Relaxed structures from a DFT study of interstitial F at the coincidence interface of Al3Sc(111) with two sheets of graphene

They can include metastable forms and reference structures, such as a clean host or a free molecule. Learned potentials proposed many of the starting structures, and made any amorphous part.

A periodic cell (Al54C64FSc18), relaxed in r2SCAN+rVV10 with the first 44 atoms held:
137
Lattice="8.6554 4.9972 0 -8.6554 4.9972 0 0 0 22.6063" pbc="T T T"
C -0.731 1.244 16.466
C 2.155 1.244 16.472
C -2.894 2.493 16.453
C -0.009 2.493 16.47
C 1.433 2.492 16.475
C 4.319 2.493 16.47
C -5.058 3.741 16.466
C -2.172 3.741 16.467
C -0.73 3.742 16.472
C 2.155 3.742 16.477
C 3.598 3.743 16.466
C 6.482 3.743 16.467
C -7.221 4.992 16.475
C -4.337 4.991 16.477
C -2.893 4.991 16.479
C -0.01 4.992 16.477
C 1.433 4.992 16.479
C 4.319 4.992 16.453
C 5.761 4.992 16.453
C 8.646 4.992 16.477
C -5.058 6.242 16.475
C -2.172 6.242 16.477
C -0.73 6.241 16.475
C 2.155 6.242 16.467
C 3.598 6.241 16.453
C 6.482 6.241 16.453
C -2.894 7.49 16.472
C -0.008 7.489 16.477
C 1.434 7.49 16.472
C 4.319 7.49 16.453
C -0.73 8.739 16.479
C 2.155 8.739 16.47
Al -2.2 2.061 20.087
Al 0.738 2.064 20.078
Al -6.503 4.604 20.078
Al -0.728 4.604 20.079
Al 5.04 4.607 20.087
Al -5.081 7.057 20.078
Al -2.149 7.057 20.079
Al 0.686 7.061 20.079
Al 3.625 7.058 20.087
Sc -3.615 4.575 20.22
Sc 2.155 4.575 20.22
Sc 7.925 4.575 20.22
Al -0.73 1.258 2.302
Sc 2.153 1.258 2.297
Al -5.059 3.756 2.302
Al -2.178 3.758 2.298
Al 0.712 3.757 2.303
Al 3.593 3.758 2.297
Al 6.483 3.759 2.3
Al -3.616 6.254 2.3
Sc -0.73 6.255 2.296
Al 2.153 6.254 2.3
Sc 5.039 6.255 2.296
Al 0.708 8.756 2.297
Al -2.172 2.096 4.65
Al 0.72 2.091 4.666
Al 3.602 2.094 4.652
Al -6.498 4.589 4.654
Sc -3.618 4.595 4.67
Al -0.731 4.592 4.651
Sc 2.155 4.586 4.672
Al 5.04 4.592 4.651
Sc 7.932 4.598 4.67
Al -2.169 7.094 4.653
Al 0.715 7.095 4.651
Al 3.598 7.089 4.655
Sc -0.738 2.939 6.989
Sc 5.051 2.931 6.978
Al -3.622 2.96 7.048
Al -2.197 5.425 7.049
Al 0.716 5.443 7.007
Al 6.475 5.423 7.007
Sc 2.159 7.922 6.984
Al 0.697 0.422 7.085
Al 2.159 2.959 7.085
Al -5.042 5.422 7.059
Al 3.573 5.407 7.056
Al -0.721 7.971 7.056
Sc -0.721 6.265 9.329
Sc 5.053 6.271 9.332
Al -0.799 1.169 9.405
Sc 2.175 1.267 9.396
Al -2.205 3.791 9.44
Al 0.766 3.885 9.418
Al -5.02 3.77 9.499
Al 3.626 3.792 9.462
Al 6.512 3.765 9.523
Al -3.595 6.242 9.503
Al 2.176 6.249 9.527
Al 0.708 8.747 9.48
F 0.577 2.234 10.457
C -2.117 1.318 13.139
C 2.209 1.318 13.146
C -4.283 2.569 13.131
C 2.931 2.568 13.139
C 4.374 2.568 13.139
C -6.446 3.816 13.147
C -3.56 3.817 13.139
C -2.118 3.817 13.148
C 2.209 3.817 13.147
C 5.095 3.816 13.136
C 6.537 3.817 13.144
C -5.724 5.065 13.14
C -4.281 5.066 13.141
C 2.93 5.066 13.139
C 4.372 5.065 13.128
C 7.259 5.066 13.149
C -3.56 6.315 13.143
C 2.209 6.315 13.143
C 5.095 6.315 13.122
C 2.931 7.565 13.139
C 0.046 0.069 13.158
C 0.766 1.318 13.169
C -1.396 2.568 13.156
C 0.045 2.567 13.176
C 0.767 3.816 13.161
C -1.397 5.066 13.154
C 0.045 5.066 13.157
C -2.118 6.316 13.15
C 0.767 6.315 13.153
C -1.396 7.565 13.151
C 0.046 7.565 13.154
C 0.767 8.813 13.153
Al 0.736 0.434 22.513
Al -3.615 2.889 22.517
Al 2.155 2.888 22.515
Al -5.077 5.428 22.517
Al -2.149 5.43 22.514
Al 0.692 5.428 22.515
Al 3.62 5.43 22.514
Al 6.464 5.429 22.516
Al -0.73 7.885 22.515
Sc -0.729 2.918 22.578
Sc 5.04 2.918 22.572
Sc 2.155 7.915 22.573

A periodic cell (Al54C64FSc18), relaxed in r2SCAN+rVV10 with the first 44 atoms held:
137
Lattice="8.6554 4.9972 0 -8.6554 4.9972 0 0 0 22.6063" pbc="T T T"
C -0.731 1.244 16.466
C 2.155 1.244 16.472
C -2.894 2.493 16.453
C -0.009 2.493 16.47
C 1.433 2.492 16.475
C 4.319 2.493 16.47
C -5.058 3.741 16.466
C -2.172 3.741 16.467
C -0.73 3.742 16.472
C 2.155 3.742 16.477
C 3.598 3.743 16.466
C 6.482 3.743 16.467
C -7.221 4.992 16.475
C -4.337 4.991 16.477
C -2.893 4.991 16.479
C -0.01 4.992 16.477
C 1.433 4.992 16.479
C 4.319 4.992 16.453
C 5.761 4.992 16.453
C 8.646 4.992 16.477
C -5.058 6.242 16.475
C -2.172 6.242 16.477
C -0.73 6.241 16.475
C 2.155 6.242 16.467
C 3.598 6.241 16.453
C 6.482 6.241 16.453
C -2.894 7.49 16.472
C -0.008 7.489 16.477
C 1.434 7.49 16.472
C 4.319 7.49 16.453
C -0.73 8.739 16.479
C 2.155 8.739 16.47
Al -2.2 2.061 20.087
Al 0.738 2.064 20.078
Al -6.503 4.604 20.078
Al -0.728 4.604 20.079
Al 5.04 4.607 20.087
Al -5.081 7.057 20.078
Al -2.149 7.057 20.079
Al 0.686 7.061 20.079
Al 3.625 7.058 20.087
Sc -3.615 4.575 20.22
Sc 2.155 4.575 20.22
Sc 7.925 4.575 20.22
Al -0.732 1.255 2.295
Sc 2.157 1.255 2.294
Al -5.059 3.754 2.292
Al -2.177 3.756 2.287
Al 0.715 3.755 2.291
Al 3.593 3.755 2.298
Al 6.482 3.756 2.297
Al -3.616 6.254 2.296
Sc -0.731 6.255 2.292
Al 2.155 6.253 2.299
Sc 5.038 6.252 2.289
Al 0.708 8.752 2.296
Al -2.182 2.09 4.636
Al 0.715 2.086 4.645
Sc -3.622 4.592 4.65
Al -0.732 4.588 4.632
Al 5.037 4.587 4.646
Al 3.596 7.09 4.649
Al 3.592 2.091 4.662
Al -6.503 4.584 4.654
Sc 2.149 4.583 4.666
Sc 7.925 4.594 4.662
Al -2.176 7.091 4.651
Al 0.71 7.093 4.651
Sc -0.746 2.92 6.939
Sc 5.036 2.932 7.001
Al -3.617 2.985 7.041
Al -2.167 5.416 6.987
Al 0.715 5.418 7.028
Al 3.594 5.446 6.996
Al 6.5 5.42 7.036
Sc 2.15 7.917 6.995
Al -0.728 7.968 7.044
Al 0.696 0.427 7.061
Al 2.145 2.975 7.088
Al -5.058 5.417 7.052
Al -3.498 6.094 9.311
Sc -0.734 6.283 9.321
Sc 5.04 6.288 9.311
Sc 2.165 1.306 9.414
Al 0.618 3.819 9.394
Al 3.593 3.914 9.426
Al -0.734 1.25 9.479
Al -2.173 3.747 9.5
Al -5.048 3.775 9.484
Al 6.49 3.798 9.457
Al 2.15 6.229 9.491
Al 0.68 8.783 9.508
F 3.317 2.578 10.611
C -2.127 1.357 13.139
C -4.292 2.607 13.137
C -1.407 2.606 13.147
C -3.571 3.856 13.147
C -2.128 3.855 13.148
C 5.085 6.353 13.132
C 2.92 7.603 13.147
C 0.035 0.107 13.157
C 0.756 1.357 13.165
C 2.2 1.358 13.187
C 0.035 2.606 13.162
C 2.921 2.606 13.219
C 4.363 2.606 13.205
C -6.456 3.855 13.156
C 0.757 3.855 13.171
C 2.2 3.854 13.192
C 5.084 3.853 13.174
C 6.527 3.855 13.16
C -5.734 5.104 13.166
C -4.292 5.105 13.164
C -1.407 5.105 13.156
C 0.036 5.104 13.161
C 2.92 5.103 13.167
C 4.363 5.103 13.154
C 7.249 5.104 13.15
C -3.571 6.354 13.177
C -2.128 6.354 13.164
C 0.757 6.353 13.16
C 2.2 6.353 13.155
C -1.407 7.603 13.164
C 0.036 7.603 13.161
C 0.757 8.852 13.158
Al 0.734 0.43 22.514
Al -3.616 2.887 22.512
Al 2.155 2.885 22.512
Al -5.08 5.428 22.511
Al -2.151 5.429 22.511
Al 0.691 5.427 22.512
Al 3.619 5.427 22.513
Al 6.463 5.427 22.514
Al -0.731 7.883 22.512
Sc -0.729 2.916 22.568
Sc 5.04 2.916 22.575
Sc 2.154 7.913 22.57

A periodic cell (Al54C64FSc18), relaxed in r2SCAN+rVV10 with the first 44 atoms held:
137
Lattice="8.6554 4.9972 0 -8.6554 4.9972 0 0 0 22.6063" pbc="T T T"
C -0.731 1.244 16.466
C 2.155 1.244 16.472
C -2.894 2.493 16.453
C -0.009 2.493 16.47
C 1.433 2.492 16.475
C 4.319 2.493 16.47
C -5.058 3.741 16.466
C -2.172 3.741 16.467
C -0.73 3.742 16.472
C 2.155 3.742 16.477
C 3.598 3.743 16.466
C 6.482 3.743 16.467
C -7.221 4.992 16.475
C -4.337 4.991 16.477
C -2.893 4.991 16.479
C -0.01 4.992 16.477
C 1.433 4.992 16.479
C 4.319 4.992 16.453
C 5.761 4.992 16.453
C 8.646 4.992 16.477
C -5.058 6.242 16.475
C -2.172 6.242 16.477
C -0.73 6.241 16.475
C 2.155 6.242 16.467
C 3.598 6.241 16.453
C 6.482 6.241 16.453
C -2.894 7.49 16.472
C -0.008 7.489 16.477
C 1.434 7.49 16.472
C 4.319 7.49 16.453
C -0.73 8.739 16.479
C 2.155 8.739 16.47
Al -2.2 2.061 20.087
Al 0.738 2.064 20.078
Al -6.503 4.604 20.078
Al -0.728 4.604 20.079
Al 5.04 4.607 20.087
Al -5.081 7.057 20.078
Al -2.149 7.057 20.079
Al 0.686 7.061 20.079
Al 3.625 7.058 20.087
Sc -3.615 4.575 20.22
Sc 2.155 4.575 20.22
Sc 7.925 4.575 20.22
Al -0.73 1.256 2.287
Sc 2.157 1.258 2.289
Al -5.058 3.758 2.299
Al -2.177 3.761 2.29
Al 0.713 3.757 2.295
Al 3.594 3.758 2.295
Al 6.482 3.756 2.298
Al -3.614 6.253 2.297
Sc -0.73 6.258 2.294
Al 2.156 6.254 2.295
Sc 5.039 6.254 2.292
Al 0.71 8.755 2.29
Al -2.168 2.099 4.631
Al 0.721 2.091 4.638
Al 3.602 2.098 4.645
Al -0.725 4.6 4.645
Al -6.499 4.594 4.65
Sc -3.607 4.597 4.667
Sc 2.153 4.595 4.662
Al 5.041 4.591 4.651
Sc 7.927 4.59 4.651
Al -2.165 7.09 4.663
Al 0.721 7.096 4.652
Al 3.598 7.091 4.652
Sc -0.715 2.929 6.939
Al 0.667 0.409 7.045
Al -3.605 2.949 7.027
Sc 5.041 2.932 6.999
Al 2.154 2.958 7.035
Al -5.073 5.424 6.998
Al 3.563 5.418 7.048
Al 6.487 5.449 6.986
Sc 2.165 7.933 6.995
Al -2.203 5.405 7.09
Al 0.722 5.422 7.06
Al -0.721 7.943 7.051
Sc 2.139 1.271 9.316
Al 6.578 3.967 9.314
Sc 5.03 6.267 9.322
Al -2.17 3.674 9.396
Al -3.734 6.199 9.434
Sc -0.761 6.27 9.415
Al -0.711 1.294 9.498
Al -5.019 3.791 9.489
Al 0.733 3.782 9.486
Al 3.569 3.769 9.45
Al 2.16 6.242 9.507
Al 0.703 8.779 9.49
F -2.438 6.655 10.613
C -2.157 1.278 13.137
C 0.726 1.278 13.143
C 2.17 1.278 13.142
C -4.322 2.528 13.138
C -1.436 2.527 13.149
C 0.006 2.528 13.15
C 2.892 2.527 13.148
C 2.169 3.777 13.149
C 2.891 5.025 13.145
C 4.333 5.024 13.136
C 5.055 6.274 13.127
C 2.891 7.524 13.145
C 0.006 0.028 13.154
C 4.335 2.526 13.17
C -6.486 3.776 13.15
C -3.6 3.776 13.161
C -2.158 3.777 13.167
C 0.727 3.776 13.154
C 5.056 3.775 13.157
C 6.498 3.775 13.17
C -5.764 5.025 13.15
C -4.321 5.026 13.173
C -1.438 5.026 13.193
C 0.005 5.026 13.172
C 7.219 5.025 13.152
C -3.6 6.274 13.201
C -2.158 6.274 13.223
C 0.727 6.275 13.168
C 2.17 6.275 13.15
C -1.437 7.523 13.202
C 0.005 7.524 13.179
C 0.727 8.774 13.159
Al 0.737 0.434 22.508
Al -3.614 2.89 22.514
Al 2.156 2.89 22.514
Al -5.076 5.43 22.513
Al -2.148 5.432 22.511
Al 0.694 5.429 22.515
Al 3.622 5.431 22.511
Al 6.462 5.429 22.512
Al -0.73 7.886 22.513
Sc -0.729 2.919 22.568
Sc 5.041 2.918 22.575
Sc 2.156 7.917 22.57

A periodic cell (Al54C64FSc18), relaxed in r2SCAN+rVV10 with the first 44 atoms held:
137
Lattice="8.6554 4.9972 0 -8.6554 4.9972 0 0 0 22.6063" pbc="T T T"
C -0.731 1.244 16.466
C 2.155 1.244 16.472
C -2.894 2.493 16.453
C -0.009 2.493 16.47
C 1.433 2.492 16.475
C 4.319 2.493 16.47
C -5.058 3.741 16.466
C -2.172 3.741 16.467
C -0.73 3.742 16.472
C 2.155 3.742 16.477
C 3.598 3.743 16.466
C 6.482 3.743 16.467
C -7.221 4.992 16.475
C -4.337 4.991 16.477
C -2.893 4.991 16.479
C -0.01 4.992 16.477
C 1.433 4.992 16.479
C 4.319 4.992 16.453
C 5.761 4.992 16.453
C 8.646 4.992 16.477
C -5.058 6.242 16.475
C -2.172 6.242 16.477
C -0.73 6.241 16.475
C 2.155 6.242 16.467
C 3.598 6.241 16.453
C 6.482 6.241 16.453
C -2.894 7.49 16.472
C -0.008 7.489 16.477
C 1.434 7.49 16.472
C 4.319 7.49 16.453
C -0.73 8.739 16.479
C 2.155 8.739 16.47
Al -2.2 2.061 20.087
Al 0.738 2.064 20.078
Al -6.503 4.604 20.078
Al -0.728 4.604 20.079
Al 5.04 4.607 20.087
Al -5.081 7.057 20.078
Al -2.149 7.057 20.079
Al 0.686 7.061 20.079
Al 3.625 7.058 20.087
Sc -3.615 4.575 20.22
Sc 2.155 4.575 20.22
Sc 7.925 4.575 20.22
Al -0.73 1.256 2.297
Sc 2.154 1.256 2.292
Al -5.058 3.755 2.301
Al -2.175 3.756 2.3
Al 0.712 3.755 2.299
Al 3.594 3.758 2.288
Al 6.484 3.756 2.296
Al -3.614 6.25 2.291
Sc -0.727 6.251 2.296
Al 2.156 6.255 2.292
Sc 5.041 6.255 2.29
Al 0.711 8.755 2.297
Al -2.168 2.098 4.646
Al 3.602 2.097 4.631
Al 5.04 4.601 4.639
Al -2.164 7.092 4.647
Al 0.712 2.096 4.651
Al -6.502 4.593 4.653
Sc -3.609 4.601 4.667
Al -0.729 4.597 4.665
Sc 2.153 4.598 4.65
Sc 7.925 4.59 4.663
Al 0.72 7.098 4.652
Al 3.598 7.094 4.651
Sc 5.043 2.948 6.94
Al 0.682 0.41 7.045
Al -3.629 2.927 6.996
Sc -0.731 2.934 7.001
Al 2.171 2.933 6.986
Al -5.046 5.431 7.028
Al 3.553 5.404 7.043
Al 6.499 5.419 7.036
Sc 2.162 7.937 6.995
Al -2.213 5.415 7.092
Al 0.724 5.435 7.052
Al -0.733 7.946 7.062
Sc 2.143 1.267 9.321
Al 0.925 3.755 9.312
Sc 5.027 6.259 9.314
Al -0.748 1.251 9.449
Al -2.295 3.701 9.432
Sc -0.751 6.244 9.415
Al -3.701 6.322 9.394
Al -5.023 3.792 9.487
Al 3.617 3.779 9.487
Al 6.502 3.781 9.487
Al 2.16 6.258 9.49
Al 0.683 8.787 9.509
F -1.261 4.601 10.612
C 0.061 0.088 13.147
C -2.102 1.337 13.146
C 0.781 1.337 13.137
C 2.225 1.338 13.13
C -4.267 2.587 13.149
C 2.947 2.587 13.137
C 4.389 2.586 13.149
C -6.431 3.836 13.147
C 5.111 3.835 13.148
C -5.708 5.084 13.14
C 4.388 5.084 13.139
C 7.274 5.085 13.148
C 5.11 6.334 13.137
C 2.946 7.583 13.149
C -1.382 2.588 13.169
C 0.06 2.588 13.157
C -3.544 3.836 13.172
C -2.103 3.836 13.202
C 0.782 3.836 13.168
C 2.224 3.837 13.151
C 6.553 3.836 13.154
C -4.266 5.085 13.162
C -1.382 5.085 13.222
C 0.06 5.085 13.2
C 2.946 5.085 13.15
C -3.545 6.334 13.167
C -2.102 6.333 13.193
C 0.782 6.333 13.177
C 2.225 6.334 13.157
C -1.381 7.583 13.172
C 0.061 7.584 13.169
C 0.783 8.833 13.152
Al 0.736 0.433 22.511
Al -3.614 2.891 22.516
Al 2.154 2.888 22.513
Al -5.078 5.429 22.513
Al -2.148 5.43 22.511
Al 0.692 5.429 22.512
Al 3.621 5.431 22.51
Al 6.463 5.428 22.513
Al -0.729 7.887 22.517
Sc -0.729 2.918 22.576
Sc 5.042 2.916 22.569
Sc 2.156 7.916 22.572

A periodic cell (Al54C64FSc18), relaxed in r2SCAN+rVV10 with the first 44 atoms held:
137
Lattice="8.6554 4.9972 0 -8.6554 4.9972 0 0 0 22.6063" pbc="T T T"
C -0.731 1.244 16.466
C 2.155 1.244 16.472
C -2.894 2.493 16.453
C -0.009 2.493 16.47
C 1.433 2.492 16.475
C 4.319 2.493 16.47
C -5.058 3.741 16.466
C -2.172 3.741 16.467
C -0.73 3.742 16.472
C 2.155 3.742 16.477
C 3.598 3.743 16.466
C 6.482 3.743 16.467
C -7.221 4.992 16.475
C -4.337 4.991 16.477
C -2.893 4.991 16.479
C -0.01 4.992 16.477
C 1.433 4.992 16.479
C 4.319 4.992 16.453
C 5.761 4.992 16.453
C 8.646 4.992 16.477
C -5.058 6.242 16.475
C -2.172 6.242 16.477
C -0.73 6.241 16.475
C 2.155 6.242 16.467
C 3.598 6.241 16.453
C 6.482 6.241 16.453
C -2.894 7.49 16.472
C -0.008 7.489 16.477
C 1.434 7.49 16.472
C 4.319 7.49 16.453
C -0.73 8.739 16.479
C 2.155 8.739 16.47
Al -2.2 2.061 20.087
Al 0.738 2.064 20.078
Al -6.503 4.604 20.078
Al -0.728 4.604 20.079
Al 5.04 4.607 20.087
Al -5.081 7.057 20.078
Al -2.149 7.057 20.079
Al 0.686 7.061 20.079
Al 3.625 7.058 20.087
Sc -3.615 4.575 20.22
Sc 2.155 4.575 20.22
Sc 7.925 4.575 20.22
Al -0.739 1.257 2.303
Sc 2.147 1.258 2.295
Al -5.064 3.757 2.299
Al -2.183 3.757 2.303
Al 0.706 3.758 2.3
Al 3.587 3.756 2.301
Al 6.475 3.758 2.299
Al -3.622 6.253 2.3
Sc -0.738 6.255 2.296
Al 2.146 6.255 2.301
Sc 5.033 6.256 2.298
Al 0.701 8.756 2.3
Al -2.191 2.093 4.666
Al 0.7 2.096 4.652
Al 3.586 2.093 4.653
Al -6.513 4.592 4.652
Sc -3.629 4.586 4.671
Al -0.743 4.592 4.651
Sc 2.144 4.596 4.671
Al 5.024 4.59 4.655
Sc 7.905 4.598 4.671
Al -2.187 7.094 4.652
Al 0.697 7.094 4.653
Al 3.583 7.091 4.654
Al 0.702 0.426 7.007
Sc -0.738 2.939 6.992
Sc 5.02 2.924 6.985
Al 2.146 2.961 7.048
Al -2.195 5.441 7.006
Al 0.72 5.425 7.049
Sc 2.128 7.928 6.979
Al -3.635 2.959 7.085
Al -5.05 5.409 7.057
Al 3.564 5.421 7.061
Al 6.481 5.419 7.087
Al -0.754 7.97 7.055
Sc 2.121 1.275 9.331
Sc -0.76 6.265 9.327
Al -0.683 1.174 9.41
Al 0.724 3.793 9.441
Al -2.248 3.886 9.418
Sc 4.999 6.265 9.397
Al 6.468 3.748 9.481
Al -5.107 3.792 9.468
Al 3.537 3.772 9.499
Al -3.656 6.249 9.526
Al 2.116 6.241 9.504
Al 0.662 8.766 9.521
F -2.052 2.226 10.458
C 0.813 1.248 13.14
C -4.235 2.498 13.138
C 2.978 2.499 13.132
C -6.399 3.747 13.139
C -3.513 3.747 13.143
C 2.256 3.748 13.143
C 5.142 3.746 13.143
C -8.563 4.996 13.149
C -5.677 4.996 13.13
C -4.235 4.996 13.138
C 2.977 4.997 13.142
C 4.42 4.996 13.139
C -6.399 6.246 13.126
C -3.514 6.246 13.14
C -2.071 6.246 13.149
C 2.256 6.246 13.146
C 5.143 6.245 13.142
C -4.235 7.495 13.138
C 2.977 7.495 13.14
C -2.071 8.744 13.149
C 0.814 8.744 13.145
C -2.07 1.248 13.164
C -1.349 2.498 13.171
C 0.092 2.498 13.155
C -2.07 3.747 13.159
C 0.814 3.748 13.15
C -1.349 4.996 13.154
C 0.093 4.997 13.156
C 7.306 4.996 13.154
C 0.814 6.246 13.154
C -1.35 7.495 13.15
C 0.093 7.495 13.153
Al 0.729 0.433 22.515
Al -3.62 2.888 22.516
Al 2.15 2.887 22.515
Al -5.085 5.429 22.513
Al -2.155 5.429 22.515
Al 0.687 5.429 22.515
Al 3.614 5.429 22.517
Al 6.457 5.429 22.515
Al -0.735 7.886 22.515
Sc -0.735 2.918 22.578
Sc 5.036 2.917 22.573
Sc 2.15 7.915 22.573

A periodic cell (Al54C64FSc18), relaxed in r2SCAN+rVV10 with the first 44 atoms held:
137
Lattice="8.6554 4.9972 0 -8.6554 4.9972 0 0 0 22.6063" pbc="T T T"
C -0.731 1.244 16.466
C 2.155 1.244 16.472
C -2.894 2.493 16.453
C -0.009 2.493 16.47
C 1.433 2.492 16.475
C 4.319 2.493 16.47
C -5.058 3.741 16.466
C -2.172 3.741 16.467
C -0.73 3.742 16.472
C 2.155 3.742 16.477
C 3.598 3.743 16.466
C 6.482 3.743 16.467
C -7.221 4.992 16.475
C -4.337 4.991 16.477
C -2.893 4.991 16.479
C -0.01 4.992 16.477
C 1.433 4.992 16.479
C 4.319 4.992 16.453
C 5.761 4.992 16.453
C 8.646 4.992 16.477
C -5.058 6.242 16.475
C -2.172 6.242 16.477
C -0.73 6.241 16.475
C 2.155 6.242 16.467
C 3.598 6.241 16.453
C 6.482 6.241 16.453
C -2.894 7.49 16.472
C -0.008 7.489 16.477
C 1.434 7.49 16.472
C 4.319 7.49 16.453
C -0.73 8.739 16.479
C 2.155 8.739 16.47
Al -2.2 2.061 20.087
Al 0.738 2.064 20.078
Al -6.503 4.604 20.078
Al -0.728 4.604 20.079
Al 5.04 4.607 20.087
Al -5.081 7.057 20.078
Al -2.149 7.057 20.079
Al 0.686 7.061 20.079
Al 3.625 7.058 20.087
Sc -3.615 4.575 20.22
Sc 2.155 4.575 20.22
Sc 7.925 4.575 20.22
Al -0.739 1.254 2.293
Sc 2.148 1.253 2.288
Al -5.065 3.753 2.298
Al -2.187 3.755 2.289
Al 0.706 3.754 2.287
Al 3.586 3.753 2.29
Al 6.475 3.752 2.296
Sc 5.028 6.25 2.295
Al -3.625 6.251 2.298
Sc -0.739 6.253 2.292
Al 2.147 6.253 2.296
Al 0.7 8.752 2.294
Al -2.187 2.084 4.643
Al 0.709 2.087 4.636
Al 3.587 2.091 4.649
Al -6.512 4.585 4.645
Al -0.743 4.585 4.631
Sc 2.147 4.59 4.649
Al 0.703 7.089 4.648
Sc -3.625 4.581 4.666
Al 5.029 4.58 4.652
Sc 7.911 4.591 4.662
Al -2.183 7.089 4.652
Al 3.592 7.084 4.662
Sc -0.733 2.916 6.937
Al 0.677 0.418 7.036
Sc 5.027 2.917 6.995
Al 2.14 2.982 7.042
Al -5.074 5.444 6.996
Al -2.195 5.412 7.027
Al 0.686 5.413 6.985
Al 3.579 5.413 7.05
Sc 2.142 7.925 6.997
Al -0.75 7.963 7.044
Al -3.623 2.971 7.087
Al 6.48 5.422 7.06
Sc 2.132 1.286 9.314
Al 2.016 6.088 9.307
Sc -0.751 6.278 9.322
Al -2.102 3.815 9.393
Al -5.074 3.909 9.425
Sc 5.007 6.295 9.412
Al -0.75 1.246 9.477
Al 0.69 3.742 9.503
Al 3.565 3.771 9.484
Al 6.494 3.78 9.508
Al -3.632 6.226 9.495
Al 0.682 8.789 9.453
F 3.85 7.565 10.605
C 0.136 0.199 13.149
C 0.857 1.448 13.137
C 2.3 1.449 13.132
C 0.136 2.698 13.142
C 3.022 2.699 13.134
C 4.464 2.698 13.14
C 0.858 3.947 13.144
C 2.3 3.948 13.144
C 5.186 3.947 13.145
C 7.35 5.196 13.15
C -3.47 6.445 13.145
C -2.027 6.446 13.149
C -2.026 1.449 13.155
C -4.191 2.699 13.205
C -1.305 2.698 13.153
C -6.355 3.946 13.176
C -3.47 3.946 13.178
C -2.027 3.947 13.159
C 6.628 3.947 13.15
C -5.633 5.195 13.152
C -4.191 5.196 13.159
C -1.306 5.196 13.15
C 0.137 5.197 13.152
C 3.021 5.197 13.157
C 4.464 5.197 13.155
C 0.858 6.446 13.164
C 2.301 6.447 13.178
C 5.186 6.447 13.172
C -1.306 7.695 13.154
C 0.136 7.695 13.163
C 3.022 7.695 13.204
C 0.858 8.944 13.161
Al 0.73 0.43 22.511
Al -3.621 2.885 22.513
Al 2.15 2.885 22.51
Al -5.083 5.425 22.512
Al -2.155 5.428 22.512
Al 0.687 5.428 22.511
Al 3.615 5.428 22.512
Al 6.459 5.426 22.515
Al -0.735 7.883 22.512
Sc -0.736 2.916 22.567
Sc 5.036 2.915 22.57
Sc 2.15 7.913 22.574

A periodic cell (Al54C64FSc18), relaxed in r2SCAN+rVV10 with the first 44 atoms held:
137
Lattice="8.6554 4.9972 0 -8.6554 4.9972 0 0 0 22.6063" pbc="T T T"
C -0.731 1.244 16.466
C 2.155 1.244 16.472
C -2.894 2.493 16.453
C -0.009 2.493 16.47
C 1.433 2.492 16.475
C 4.319 2.493 16.47
C -5.058 3.741 16.466
C -2.172 3.741 16.467
C -0.73 3.742 16.472
C 2.155 3.742 16.477
C 3.598 3.743 16.466
C 6.482 3.743 16.467
C -7.221 4.992 16.475
C -4.337 4.991 16.477
C -2.893 4.991 16.479
C -0.01 4.992 16.477
C 1.433 4.992 16.479
C 4.319 4.992 16.453
C 5.761 4.992 16.453
C 8.646 4.992 16.477
C -5.058 6.242 16.475
C -2.172 6.242 16.477
C -0.73 6.241 16.475
C 2.155 6.242 16.467
C 3.598 6.241 16.453
C 6.482 6.241 16.453
C -2.894 7.49 16.472
C -0.008 7.489 16.477
C 1.434 7.49 16.472
C 4.319 7.49 16.453
C -0.73 8.739 16.479
C 2.155 8.739 16.47
Al -2.2 2.061 20.087
Al 0.738 2.064 20.078
Al -6.503 4.604 20.078
Al -0.728 4.604 20.079
Al 5.04 4.607 20.087
Al -5.081 7.057 20.078
Al -2.149 7.057 20.079
Al 0.686 7.061 20.079
Al 3.625 7.058 20.087
Sc -3.615 4.575 20.22
Sc 2.155 4.575 20.22
Sc 7.925 4.575 20.22
Al -0.731 1.253 2.298
Sc 2.153 1.255 2.288
Al -5.059 3.754 2.292
Al -2.174 3.754 2.297
Al 0.713 3.755 2.296
Al 3.595 3.754 2.294
Al 6.485 3.757 2.291
Al -3.616 6.249 2.286
Sc -0.729 6.251 2.291
Al 2.153 6.251 2.295
Sc 5.04 6.256 2.295
Al 0.71 8.753 2.297
Al 0.708 2.093 4.645
Al 3.591 2.087 4.636
Al -6.502 4.589 4.65
Sc -3.619 4.586 4.649
Al 5.034 4.596 4.645
Al -2.176 7.091 4.63
Al -2.178 2.09 4.661
Al -0.732 4.587 4.651
Sc 2.156 4.591 4.662
Sc 7.915 4.593 4.665
Al 0.712 7.088 4.65
Al 3.591 7.091 4.652
Sc 5.024 2.922 6.939
Al 0.726 0.421 6.995
Al -3.626 2.94 7.048
Sc -0.732 2.926 7.001
Al 2.155 2.953 7.035
Al -5.015 5.401 7.043
Al -2.181 5.44 6.984
Al 0.746 5.412 7.047
Al -0.74 7.939 7.023
Sc 2.143 7.927 6.994
Al 3.586 5.416 7.061
Al 6.511 5.4 7.088
Sc 2.172 1.265 9.313
Al -2.27 3.962 9.312
Sc -0.722 6.26 9.318
Al -0.606 1.194 9.425
Sc 5.072 6.263 9.413
Al -2.174 8.66 9.387
Al -5.05 3.772 9.483
Al 0.738 3.763 9.459
Al 3.574 3.778 9.477
Al 2.151 6.234 9.51
Al -3.635 6.283 9.502
Al 0.673 8.784 9.49
F -1.902 1.61 10.611
C 2.213 1.397 13.134
C 2.935 2.646 13.139
C 4.378 2.646 13.147
C -6.442 3.895 13.148
C 2.213 3.896 13.148
C -5.72 5.143 13.138
C -4.277 5.144 13.147
C -3.557 6.393 13.147
C 0.048 0.147 13.169
C -2.114 1.396 13.216
C 0.769 1.396 13.154
C -4.278 2.646 13.163
C -1.393 2.645 13.199
C 0.048 2.646 13.17
C -3.556 3.895 13.161
C -2.114 3.894 13.173
C 0.771 3.895 13.155
C 5.099 3.894 13.16
C 6.541 3.895 13.172
C -1.393 5.144 13.16
C 0.05 5.145 13.16
C 2.934 5.144 13.152
C 4.377 5.144 13.162
C 7.262 5.144 13.193
C -2.114 6.394 13.156
C 0.771 6.394 13.159
C 2.213 6.394 13.155
C 5.1 6.393 13.183
C -1.393 7.643 13.162
C 0.049 7.643 13.162
C 2.934 7.643 13.153
C 0.771 8.892 13.157
Al 0.732 0.432 22.512
Al -3.616 2.887 22.513
Al 2.154 2.888 22.512
Al -5.082 5.428 22.508
Al -2.15 5.429 22.51
Al 0.69 5.429 22.511
Al 3.618 5.428 22.514
Al 6.46 5.429 22.512
Al -0.732 7.886 22.513
Sc -0.73 2.917 22.575
Sc 5.04 2.917 22.567
Sc 2.154 7.914 22.57
